Relaxed structures from a DFT study of Ni(CH2CHCH2)Cp adsorbed on Ni(111)

They can include metastable forms and reference structures, such as a clean host or a free molecule. Learned potentials proposed many of the starting structures, and made any amorphous part.

A slab (C8H10Ni65, net moment 38.6 μB), relaxed in rev-vdW-DF2 with the first 32 atoms held:
83
Lattice="9.8909 0 0 -4.9455 8.5658 0 0 0 25" pbc="T T F"
Ni 0 0 6
Ni 2.473 0 6
Ni 4.946 0 6
Ni 7.418 0 6
Ni -1.236 2.141 6
Ni 1.236 2.141 6
Ni 3.709 2.141 6
Ni 6.182 2.141 6
Ni -2.473 4.283 6
Ni 0 4.283 6
Ni 2.473 4.283 6
Ni 4.946 4.283 6
Ni -3.709 6.424 6
Ni -1.236 6.424 6
Ni 1.236 6.424 6
Ni 3.709 6.424 6
Ni 0 1.428 8.019
Ni 2.473 1.428 8.019
Ni 4.946 1.428 8.019
Ni 7.418 1.428 8.019
Ni -1.236 3.569 8.019
Ni 1.236 3.569 8.019
Ni 3.709 3.569 8.019
Ni 6.182 3.569 8.019
Ni -2.473 5.71 8.019
Ni 0 5.71 8.019
Ni 2.473 5.71 8.019
Ni 4.946 5.71 8.019
Ni -3.709 7.852 8.019
Ni -1.236 7.852 8.019
Ni 1.236 7.852 8.019
Ni 3.709 7.852 8.019
Ni 1.255 0.707 10.035
Ni 6.171 0.701 10.045
Ni 8.661 0.715 10.021
Ni 2.496 2.841 10.049
Ni 4.935 2.841 10.046
Ni 7.415 2.847 10.029
Ni 0.01 2.85 10.023
Ni -1.231 4.998 10.023
Ni 1.238 4.991 10.018
Ni 3.715 4.993 10.021
Ni 6.192 4.992 10.021
Ni -2.464 7.149 10.035
Ni 2.479 7.135 10.02
Ni 4.955 7.136 10.024
Ni 0.006 7.156 10.049
Ni 3.719 0.713 10.075
Ni -1.227 2.14 12.024
Ni 6.212 2.149 12.009
Ni 1.214 2.156 12.001
Ni -2.463 4.28 12.025
Ni 0.006 4.279 12.025
Ni 2.473 4.309 12.008
Ni 4.96 4.31 12.005
Ni -1.227 6.388 12.001
Ni 1.268 6.4 12.009
Ni 3.723 6.423 12.03
Ni 6.183 6.411 12.014
Ni 2.513 8.551 12.006
Ni 4.941 8.56 12.013
Ni -2.489 8.548 12.105
Ni 3.709 2.186 12.176
Ni 0.05 8.533 12.179
C 2.835 0.187 14.1
C 5.178 0.715 14.131
C 4.43 1.982 14.135
C 2.999 1.651 14.177
C -0.749 8.191 14.188
H 6.221 0.63 14.434
H 2.196 2.352 14.403
H 4.858 2.938 14.436
H -0.524 7.149 14.414
H -2.993 8.233 14.485
Ni 3.9 0.823 15.891
C 3.153 1.805 17.482
H 3.178 2.895 17.505
H 0.315 7.68 17.517
C -0.62 8.241 17.489
H 2.169 1.351 17.632
H -1.53 7.653 17.641
C 4.332 1.068 17.762
H 5.275 1.587 17.962

A slab (C8H10Ni65, net moment 38.9 μB), relaxed in rev-vdW-DF2 with the first 32 atoms held:
83
Lattice="9.8909 0 0 -4.9455 8.5658 0 0 0 25" pbc="T T F"
Ni 0 0 6
Ni 2.473 0 6
Ni 4.946 0 6
Ni 7.418 0 6
Ni -1.236 2.141 6
Ni 1.236 2.141 6
Ni 3.709 2.141 6
Ni 6.182 2.141 6
Ni -2.473 4.283 6
Ni 0 4.283 6
Ni 2.473 4.283 6
Ni 4.946 4.283 6
Ni -3.709 6.424 6
Ni -1.236 6.424 6
Ni 1.236 6.424 6
Ni 3.709 6.424 6
Ni 0 1.428 8.019
Ni 2.473 1.428 8.019
Ni 4.946 1.428 8.019
Ni 7.418 1.428 8.019
Ni -1.236 3.569 8.019
Ni 1.236 3.569 8.019
Ni 3.709 3.569 8.019
Ni 6.182 3.569 8.019
Ni -2.473 5.71 8.019
Ni 0 5.71 8.019
Ni 2.473 5.71 8.019
Ni 4.946 5.71 8.019
Ni -3.709 7.852 8.019
Ni -1.236 7.852 8.019
Ni 1.236 7.852 8.019
Ni 3.709 7.852 8.019
Ni 1.229 0.7 10.039
Ni 3.708 0.708 10.026
Ni 6.191 0.708 10.027
Ni 8.668 0.702 10.034
Ni 0.006 2.849 10.023
Ni 2.483 2.851 10.02
Ni 4.95 2.863 10.028
Ni 7.419 2.851 10.021
Ni -1.23 4.993 10.02
Ni 1.243 4.994 10.021
Ni 6.188 5.013 10.046
Ni -2.483 7.125 10.047
Ni 0.004 7.14 10.019
Ni 2.492 7.129 10.043
Ni 3.716 5.016 10.05
Ni 4.953 7.128 10.072
Ni 2.507 0.007 12.008
Ni 4.95 -0.001 12.026
Ni 7.392 0.013 12.01
Ni 3.716 2.138 12.026
Ni 6.187 2.137 12.025
Ni -1.234 2.156 12.011
Ni 1.25 2.155 12.012
Ni -2.442 4.259 12.008
Ni 0.009 4.274 12.029
Ni 2.46 4.261 12.006
Ni 4.958 4.254 12.004
Ni -1.202 6.41 12.009
Ni 1.214 6.411 12.007
Ni 0.006 0.031 12.088
Ni -3.659 6.402 12.179
Ni 3.672 6.42 12.158
C 5.637 5.909 14.141
C -3.708 7.258 14.127
C 3.803 7.439 14.083
C 4.165 6.021 14.204
C 5.054 8.201 14.2
H 2.82 7.853 14.32
H 0.188 0.699 14.428
H 3.491 5.199 14.438
H -2.692 7.521 14.425
H 6.18 5.019 14.459
Ni 4.832 7.036 15.899
H 1.002 0.367 17.509
H 4.438 4.889 17.534
C 4.25 5.963 17.501
C 5.101 8.244 17.488
H 9.064 0.133 17.646
H 3.21 6.266 17.66
C 5.309 6.869 17.766
H -3.572 6.493 17.958

A slab (C8H10Ni65, net moment 38.8 μB), relaxed in rev-vdW-DF2 with the first 32 atoms held:
83
Lattice="9.8909 0 0 -4.9455 8.5658 0 0 0 25" pbc="T T F"
Ni 0 0 6
Ni 2.473 0 6
Ni 4.946 0 6
Ni 7.418 0 6
Ni -1.236 2.141 6
Ni 1.236 2.141 6
Ni 3.709 2.141 6
Ni 6.182 2.141 6
Ni -2.473 4.283 6
Ni 0 4.283 6
Ni 2.473 4.283 6
Ni 4.946 4.283 6
Ni -3.709 6.424 6
Ni -1.236 6.424 6
Ni 1.236 6.424 6
Ni 3.709 6.424 6
Ni 0 1.428 8.019
Ni 2.473 1.428 8.019
Ni 4.946 1.428 8.019
Ni 7.418 1.428 8.019
Ni -1.236 3.569 8.019
Ni 1.236 3.569 8.019
Ni 3.709 3.569 8.019
Ni 6.182 3.569 8.019
Ni -2.473 5.71 8.019
Ni 0 5.71 8.019
Ni 2.473 5.71 8.019
Ni 4.946 5.71 8.019
Ni -3.709 7.852 8.019
Ni -1.236 7.852 8.019
Ni 1.236 7.852 8.019
Ni 3.709 7.852 8.019
Ni 1.242 0.711 10.021
Ni 3.718 0.708 10.018
Ni 6.187 0.717 10.026
Ni 8.656 0.709 10.021
Ni 0.004 2.854 10.023
Ni 2.479 2.853 10.021
Ni 4.953 2.872 10.046
Ni 7.42 2.864 10.032
Ni -1.246 4.988 10.037
Ni 1.243 4.998 10.021
Ni 3.734 4.984 10.05
Ni 0.001 7.133 10.023
Ni 2.487 7.13 10.029
Ni 4.966 7.127 10.045
Ni 6.183 4.999 10.074
Ni -2.486 7.124 10.051
Ni -0.001 0.029 12.005
Ni 2.486 0.023 12.009
Ni -1.22 2.128 12.012
Ni 1.239 2.141 12.029
Ni 3.693 2.117 12.008
Ni 6.189 2.106 12.01
Ni 0.022 4.276 12.013
Ni 2.451 4.27 12.005
Ni -1.201 6.435 12
Ni 1.243 6.423 12.025
Ni 3.694 6.436 12.006
Ni 0.007 8.56 12.025
Ni 2.476 8.563 12.024
Ni -2.435 4.266 12.103
Ni 4.93 4.237 12.169
Ni -3.702 6.468 12.179
C 5.79 3.877 14.091
C 7.108 4.528 14.097
C 5.427 6.238 14.145
C 4.765 4.925 14.212
C -3.024 5.982 14.208
H 5.635 2.835 14.375
H 3.711 4.769 14.437
H -2.254 6.72 14.427
H 4.944 7.174 14.427
H -1.883 4.046 14.488
Ni 5.954 5.147 15.902
H 4.213 3.786 17.498
C 4.811 4.699 17.5
H -1.812 5.707 17.513
C -2.9 5.781 17.506
C 6.206 4.624 17.748
H 4.261 5.624 17.7
H -3.307 6.777 17.708
H 6.687 3.652 17.896

A slab (C8H10Ni65, net moment 38.8 μB), relaxed in rev-vdW-DF2 with the first 32 atoms held:
83
Lattice="9.8909 0 0 -4.9455 8.5658 0 0 0 25" pbc="T T F"
Ni 0 0 6
Ni 2.473 0 6
Ni 4.946 0 6
Ni 7.418 0 6
Ni -1.236 2.141 6
Ni 1.236 2.141 6
Ni 3.709 2.141 6
Ni 6.182 2.141 6
Ni -2.473 4.283 6
Ni 0 4.283 6
Ni 2.473 4.283 6
Ni 4.946 4.283 6
Ni -3.709 6.424 6
Ni -1.236 6.424 6
Ni 1.236 6.424 6
Ni 3.709 6.424 6
Ni 0 1.428 8.019
Ni 2.473 1.428 8.019
Ni 4.946 1.428 8.019
Ni 7.418 1.428 8.019
Ni -1.236 3.569 8.019
Ni 1.236 3.569 8.019
Ni 3.709 3.569 8.019
Ni 6.182 3.569 8.019
Ni -2.473 5.71 8.019
Ni 0 5.71 8.019
Ni 2.473 5.71 8.019
Ni 4.946 5.71 8.019
Ni -3.709 7.852 8.019
Ni -1.236 7.852 8.019
Ni 1.236 7.852 8.019
Ni 3.709 7.852 8.019
Ni 1.237 0.708 10.026
Ni 3.724 0.706 10.027
Ni 8.647 0.701 10.043
Ni 4.949 2.848 10.021
Ni 0.011 2.85 10.019
Ni 2.479 2.858 10.026
Ni 7.424 2.851 10.02
Ni -1.231 4.993 10.021
Ni 1.243 5.012 10.047
Ni 3.712 5.009 10.038
Ni 6.186 4.994 10.023
Ni -2.465 7.139 10.021
Ni 0.022 7.125 10.047
Ni 4.939 7.131 10.033
Ni 6.207 0.699 10.051
Ni 2.471 7.137 10.072
Ni 0.037 0.014 12.01
Ni 4.928 0.005 12.003
Ni 1.246 2.138 12.025
Ni 3.715 2.137 12.025
Ni -1.224 2.165 12.007
Ni 6.183 2.164 12.007
Ni 2.478 4.248 12.008
Ni -2.469 4.279 12.029
Ni -0.013 4.26 12.008
Ni 4.966 4.264 12.012
Ni -3.683 6.414 12.011
Ni -1.258 6.411 12.007
Ni -2.466 8.563 12.025
Ni 3.75 6.4 12.087
Ni 7.445 0.033 12.163
Ni 1.211 6.393 12.177
C 1.988 6.008 14.123
C 1.073 7.14 14.143
C 3.301 8.002 14.09
C 3.361 6.537 14.195
C 1.885 8.372 14.205
H 9.085 0.094 14.33
H 6.438 0.795 14.439
H 1.726 4.991 14.417
H 4.251 5.952 14.427
H 0.031 7.096 14.458
Ni 2.443 7.286 15.9
H 5.683 0.076 17.539
H 3.591 5.403 17.501
C 3.382 6.474 17.485
C 1.773 8.3 17.506
H 4.246 7.126 17.645
H 7.476 0.507 17.668
C 2.071 6.938 17.766
H 1.263 6.223 17.955

A slab (C8H10Ni65, net moment 38.8 μB), relaxed in rev-vdW-DF2 with the first 32 atoms held:
83
Lattice="9.8909 0 0 -4.9455 8.5658 0 0 0 25" pbc="T T F"
Ni 0 0 6
Ni 2.473 0 6
Ni 4.946 0 6
Ni 7.418 0 6
Ni -1.236 2.141 6
Ni 1.236 2.141 6
Ni 3.709 2.141 6
Ni 6.182 2.141 6
Ni -2.473 4.283 6
Ni 0 4.283 6
Ni 2.473 4.283 6
Ni 4.946 4.283 6
Ni -3.709 6.424 6
Ni -1.236 6.424 6
Ni 1.236 6.424 6
Ni 3.709 6.424 6
Ni 0 1.428 8.019
Ni 2.473 1.428 8.019
Ni 4.946 1.428 8.019
Ni 7.418 1.428 8.019
Ni -1.236 3.569 8.019
Ni 1.236 3.569 8.019
Ni 3.709 3.569 8.019
Ni 6.182 3.569 8.019
Ni -2.473 5.71 8.019
Ni 0 5.71 8.019
Ni 2.473 5.71 8.019
Ni 4.946 5.71 8.019
Ni -3.709 7.852 8.019
Ni -1.236 7.852 8.019
Ni 1.236 7.852 8.019
Ni 3.709 7.852 8.019
Ni 1.247 0.709 10.018
Ni 3.714 0.716 10.023
Ni 6.184 0.708 10.021
Ni 8.66 0.71 10.021
Ni 0.005 2.852 10.021
Ni 4.949 2.868 10.037
Ni 7.421 2.853 10.023
Ni -1.232 4.998 10.021
Ni 1.256 4.985 10.046
Ni 6.175 4.991 10.032
Ni -2.473 7.132 10.026
Ni 0.014 7.13 10.029
Ni 2.496 7.123 10.049
Ni 4.935 7.124 10.045
Ni 2.479 2.874 10.051
Ni 3.708 4.994 10.074
Ni 0.013 0.027 12.007
Ni 7.419 0.026 12.005
Ni -1.234 2.14 12.029
Ni 1.224 2.119 12.01
Ni 3.718 2.106 12.001
Ni 6.198 2.126 12.014
Ni -2.453 4.275 12.012
Ni -0.025 4.27 12.006
Ni -3.674 6.437 12.01
Ni -1.233 6.423 12.024
Ni 1.219 6.432 12.006
Ni -2.464 8.563 12.025
Ni 0.005 8.562 12.025
Ni 4.979 4.258 12.104
Ni 2.439 4.257 12.181
Ni 3.741 6.462 12.166
C 4.58 4.432 14.098
C 2.261 5.041 14.146
C 4.49 5.899 14.085
C 3.198 3.919 14.211
C 3.071 6.269 14.208
H 2.942 2.885 14.434
H 1.209 4.995 14.428
H 5.317 6.553 14.367
H 2.682 7.261 14.431
H 5.446 3.892 14.489
Ni 3.475 5.134 15.901
H 4.087 3.037 17.529
C 3.466 3.933 17.516
C 3.28 6.36 17.488
H 3.758 7.341 17.476
H 2.403 3.775 17.724
C 4.059 5.202 17.744
H 2.204 6.36 17.693
H 5.141 5.287 17.888
